Relaxed structures: Cu3Sn with Co on 3 of 30 Cu sites and Zn on 2 of 10 Sn sites

The cell and atoms relaxed within their starting symmetry. The learned potential PET-MAD chose the sites of any additives.

The crystal (Co3Cu27Sn8Zn2), relaxed in r2SCAN:
{"group": "Pm", "cell": {"a": 5.386, "b": 4.264, "c": 23.705, "beta": 96.37}, "sites": [["Co", "1a", 0.3602, 0, 0.2378], ["Co", "1b", 0.3255, 0.5, 0.1736], ["Co", "1b", 0.8419, 0.5, 0.1716], ["Cu", "1a", 0.0682, 0, 0.6219], ["Cu", "1a", 0.1679, 0, 0.8272], ["Cu", "1a", 0.2535, 0, 0.032], ["Cu", "1a", 0.4779, 0, 0.4393], ["Cu", "1a", 0.5553, 0, 0.6216], ["Cu", "1a", 0.5734, 0, 0.1463], ["Cu", "1a", 0.6591, 0, 0.8275], ["Cu", "1a", 0.6756, 0, 0.3453], ["Cu", "1a", 0.7687, 0, 0.531], ["Cu", "1a", 0.7739, 0, 0.033], ["Cu", "1a", 0.8677, 0, 0.7349], ["Cu", "1a", 0.8715, 0, 0.2375], ["Cu", "1a", 0.9676, 0, 0.4382], ["Cu", "1a", 0.9679, 0, 0.9398], ["Cu", "1b", 0.0319, 0.5, 0.0648], ["Cu", "1b", 0.0347, 0.5, 0.5587], ["Cu", "1b", 0.1251, 0.5, 0.2654], ["Cu", "1b", 0.128, 0.5, 0.7636], ["Cu", "1b", 0.2233, 0.5, 0.9705], ["Cu", "1b", 0.2349, 0.5, 0.4663], ["Cu", "1b", 0.3264, 0.5, 0.6506], ["Cu", "1b", 0.4274, 0.5, 0.8569], ["Cu", "1b", 0.4501, 0.5, 0.3765], ["Cu", "1b", 0.5277, 0.5, 0.5583], ["Cu", "1b", 0.6354, 0.5, 0.7639], ["Cu", "1b", 0.7461, 0.5, 0.9712], ["Cu", "1b", 0.9322, 0.5, 0.375], ["Sn", "1a", 0.0684, 0, 0.1362], ["Sn", "1a", 0.1754, 0, 0.3392], ["Sn", "1a", 0.3631, 0, 0.7249], ["Sn", "1a", 0.464, 0, 0.9301], ["Sn", "1b", 0.5344, 0.5, 0.0743], ["Sn", "1b", 0.6293, 0.5, 0.271], ["Sn", "1b", 0.8302, 0.5, 0.6599], ["Sn", "1b", 0.9321, 0.5, 0.8662], ["Zn", "1a", 0.2655, 0, 0.5293], ["Zn", "1b", 0.7386, 0.5, 0.4682]]}
